Relaxed structures from a DFT study of Ag on Ni's site at the 1/2⟨110⟩ edge dislocation in Ni (Fm-3m)

They can include metastable forms and reference structures, such as a clean host or a free molecule. Learned potentials proposed many of the starting structures, and made any amorphous part.

The defect in the perfect supercell (AgNi287, net moment 183.7 μB), relaxed in RPBE with the first 48 atoms held:
288
Lattice="20.1097 0 0 10.0548 18.4719 0 0 0 8.7077" pbc="T T T"
Ni 5.027 6.157 0
Ni 7.541 6.157 0
Ni 10.055 6.157 0
Ni 12.569 6.157 0
Ni 8.798 2.052 0.726
Ni 16.339 8.21 0.726
Ni 18.853 8.21 0.726
Ni 21.367 8.21 0.726
Ni 18.853 14.367 0.726
Ni 7.541 4.105 1.451
Ni 10.055 4.105 1.451
Ni 17.596 10.262 1.451
Ni 20.11 10.262 1.451
Ni 8.798 0 2.177
Ni 6.284 6.157 2.177
Ni 8.798 6.157 2.177
Ni 11.312 6.157 2.177
Ni 18.853 12.315 2.177
Ni 15.082 8.21 2.903
Ni 17.596 8.21 2.903
Ni 20.11 8.21 2.903
Ni 22.623 8.21 2.903
Ni 8.798 4.105 3.628
Ni 18.853 10.262 3.628
Ni 5.027 6.157 4.354
Ni 7.541 6.157 4.354
Ni 10.055 6.157 4.354
Ni 12.569 6.157 4.354
Ni 8.798 2.052 5.08
Ni 16.339 8.21 5.08
Ni 18.853 8.21 5.08
Ni 21.367 8.21 5.08
Ni 18.853 14.367 5.08
Ni 7.541 4.105 5.805
Ni 10.055 4.105 5.805
Ni 17.596 10.262 5.805
Ni 20.11 10.262 5.805
Ni 8.798 0 6.531
Ni 6.284 6.157 6.531
Ni 8.798 6.157 6.531
Ni 11.312 6.157 6.531
Ni 18.853 12.315 6.531
Ni 15.082 8.21 7.257
Ni 17.596 8.21 7.257
Ni 20.11 8.21 7.257
Ni 22.623 8.21 7.257
Ni 8.798 4.105 7.982
Ni 18.853 10.262 7.982
Ni 2.531 0.008 0.003
Ni 5.037 0.003 0.003
Ni 7.544 0.001 0.001
Ni 10.052 0.001 0.001
Ni 12.559 0.003 0.003
Ni 15.065 0.008 0.003
Ni 0.04 0.065 0.019
Ni 17.556 0.064 0.019
Ni 15.081 6.16 0
Ni 22.625 6.16 0
Ni 7.538 12.296 0.007
Ni 10.058 12.296 0.007
Ni 12.571 12.312 0.003
Ni 15.084 12.313 0
Ni 17.597 12.314 0
Ni 20.109 12.314 0
Ni 22.622 12.313 0
Ni 25.135 12.312 0.002
Ni 1.27 2.074 0.729
Ni 3.778 2.057 0.728
Ni 6.287 2.054 0.727
Ni 11.309 2.054 0.727
Ni 13.818 2.058 0.728
Ni 16.326 2.074 0.729
Ni 18.853 2.072 0.724
Ni 6.283 8.207 0.728
Ni 8.798 8.205 0.729
Ni 11.312 8.207 0.728
Ni 13.825 8.21 0.727
Ni 23.88 8.21 0.727
Ni 11.311 14.368 0.727
Ni 13.831 14.366 0.726
Ni 16.343 14.366 0.725
Ni 21.363 14.366 0.725
Ni 23.875 14.366 0.725
Ni 26.394 14.368 0.727
Ni 8.797 14.303 0.774
Ni 17.594 4.115 1.449
Ni 20.111 4.115 1.449
Ni 2.518 4.111 1.452
Ni 5.029 4.107 1.452
Ni 12.566 4.107 1.452
Ni 15.078 4.112 1.452
Ni 7.54 10.253 1.457
Ni 10.056 10.253 1.457
Ni 12.569 10.261 1.453
Ni 15.083 10.261 1.451
Ni 22.623 10.262 1.451
Ni 25.136 10.261 1.453
Ni 10.096 16.42 1.513
Ni 12.589 16.422 1.456
Ni 15.093 16.42 1.453
Ni 17.599 16.419 1.452
Ni 20.107 16.42 1.452
Ni 22.612 16.42 1.453
Ni 25.117 16.422 1.456
Ni 27.609 16.419 1.512
Ni 1.272 0.01 2.18
Ni 3.78 0.003 2.181
Ni 6.289 0.002 2.179
Ni 11.307 0.002 2.179
Ni 13.816 0.004 2.181
Ni 16.323 0.01 2.18
Ni 18.853 0.001 2.165
Ni 3.772 6.16 2.178
Ni 13.824 6.16 2.178
Ni 16.338 6.161 2.177
Ni 18.853 6.162 2.175
Ni 21.368 6.16 2.177
Ni 8.798 12.294 2.195
Ni 11.312 12.312 2.181
Ni 13.828 12.313 2.177
Ni 16.341 12.313 2.176
Ni 21.365 12.314 2.176
Ni 23.878 12.313 2.177
Ni 26.393 12.312 2.181
Ni 2.52 2.058 2.906
Ni 5.031 2.055 2.905
Ni 7.543 2.053 2.904
Ni 10.053 2.053 2.904
Ni 12.565 2.055 2.905
Ni 15.076 2.058 2.906
Ni 17.594 2.059 2.895
Ni 20.112 2.058 2.895
Ni 5.027 8.21 2.904
Ni 7.541 8.206 2.906
Ni 10.055 8.206 2.906
Ni 12.568 8.21 2.904
Ni 10.059 14.359 2.92
Ni 12.576 14.364 2.901
Ni 15.087 14.365 2.901
Ni 17.598 14.366 2.902
Ni 20.108 14.366 2.902
Ni 22.618 14.365 2.901
Ni 25.13 14.364 2.901
Ni 27.646 14.359 2.92
Ni 3.773 4.107 3.629
Ni 6.286 4.106 3.629
Ni 11.31 4.106 3.629
Ni 13.823 4.107 3.629
Ni 16.338 4.108 3.627
Ni 18.853 4.112 3.623
Ni 21.368 4.107 3.627
Ni 6.283 10.259 3.631
Ni 8.798 10.255 3.635
Ni 11.313 10.259 3.631
Ni 13.828 10.26 3.628
Ni 16.34 10.261 3.628
Ni 21.365 10.261 3.628
Ni 23.878 10.26 3.628
Ni 11.338 16.419 3.63
Ni 13.84 16.419 3.629
Ni 16.345 16.419 3.629
Ni 18.853 16.419 3.629
Ni 21.361 16.419 3.629
Ni 23.866 16.419 3.629
Ni 26.367 16.419 3.629
Ni 28.908 16.419 3.63
Ni 0.004 0.007 4.339
Ni 17.592 0.007 4.339
Ni 2.521 0.003 4.358
Ni 5.032 0.002 4.356
Ni 7.543 0.001 4.355
Ni 10.053 0.001 4.355
Ni 12.564 0.002 4.356
Ni 15.075 0.003 4.358
Ni 15.082 6.157 4.353
Ni 17.596 6.16 4.352
Ni 20.11 6.16 4.352
Ni 22.623 6.157 4.353
Ni 7.539 12.308 4.364
Ni 10.057 12.308 4.364
Ni 12.575 12.309 4.353
Ni 15.086 12.312 4.353
Ni 17.598 12.314 4.353
Ni 20.108 12.314 4.353
Ni 22.619 12.312 4.353
Ni 25.131 12.309 4.352
Ni 1.258 2.054 5.077
Ni 3.773 2.054 5.081
Ni 6.286 2.053 5.081
Ni 11.31 2.053 5.081
Ni 13.823 2.054 5.081
Ni 16.338 2.055 5.077
Ni 18.853 2.072 5.064
Ni 6.283 8.206 5.081
Ni 8.798 8.205 5.082
Ni 11.313 8.206 5.081
Ni 13.827 8.207 5.08
Ni 23.879 8.207 5.08
Ni 8.798 14.365 5.094
Ni 11.327 14.356 5.079
Ni 13.835 14.363 5.078
Ni 16.344 14.365 5.078
Ni 21.362 14.365 5.078
Ni 23.871 14.363 5.077
Ni 26.378 14.356 5.079
Ni 10.097 16.418 5.747
Ni 27.609 16.419 5.747
Ni 2.514 4.106 5.804
Ni 5.028 4.105 5.806
Ni 12.568 4.105 5.806
Ni 15.082 4.106 5.804
Ni 17.595 4.113 5.801
Ni 20.111 4.113 5.801
Ni 7.54 10.251 5.809
Ni 10.056 10.251 5.809
Ni 12.573 10.255 5.805
Ni 15.085 10.26 5.805
Ni 22.621 10.26 5.805
Ni 25.133 10.255 5.805
Ni 12.589 16.416 5.803
Ni 15.094 16.419 5.805
Ni 17.599 16.419 5.805
Ni 20.107 16.419 5.805
Ni 22.612 16.419 5.804
Ni 25.116 16.417 5.803
Ni 1.256 -0.001 6.532
Ni 3.776 0.001 6.533
Ni 6.288 0.001 6.532
Ni 11.308 0.001 6.532
Ni 13.82 0.001 6.533
Ni 16.339 -0.001 6.532
Ni 18.852 0.064 6.485
Ni 3.77 6.157 6.53
Ni 13.826 6.157 6.53
Ni 16.338 6.16 6.529
Ni 18.853 6.162 6.529
Ni 21.367 6.16 6.529
Ni 8.798 12.294 6.535
Ni 11.325 12.293 6.529
Ni 13.833 12.309 6.53
Ni 16.342 12.313 6.53
Ni 21.364 12.313 6.53
Ni 23.873 12.309 6.53
Ni 26.381 12.293 6.529
Ni 10.095 14.302 7.241
Ni 27.611 14.302 7.241
Ni 2.516 2.054 7.256
Ni 5.029 2.053 7.257
Ni 7.542 2.053 7.257
Ni 10.054 2.053 7.257
Ni 12.567 2.054 7.257
Ni 15.08 2.055 7.256
Ni 17.593 2.071 7.252
Ni 20.113 2.071 7.252
Ni 5.026 8.207 7.257
Ni 7.54 8.205 7.259
Ni 10.056 8.205 7.259
Ni 12.57 8.207 7.257
Ni 12.586 14.358 7.255
Ni 15.091 14.364 7.255
Ni 17.599 14.366 7.256
Ni 20.107 14.366 7.256
Ni 22.614 14.364 7.255
Ni 25.12 14.359 7.255
Ni 3.772 4.106 7.982
Ni 6.285 4.105 7.982
Ni 11.311 4.105 7.982
Ni 13.824 4.106 7.982
Ni 16.336 4.114 7.98
Ni 18.853 4.115 7.979
Ni 21.369 4.114 7.98
Ni 6.281 10.253 7.985
Ni 8.798 10.251 7.987
Ni 11.315 10.253 7.985
Ni 13.827 10.261 7.983
Ni 16.34 10.262 7.982
Ni 21.366 10.262 7.982
Ni 23.879 10.261 7.983
Ni 11.391 16.419 7.984
Ni 13.853 16.419 7.983
Ni 16.347 16.419 7.983
Ni 18.853 16.419 7.982
Ni 21.358 16.419 7.983
Ni 23.853 16.419 7.983
Ni 26.314 16.419 7.983
Ag 28.908 16.419 7.984
Ni 17.595 6.162 8.706
Ni 20.11 6.162 8.706
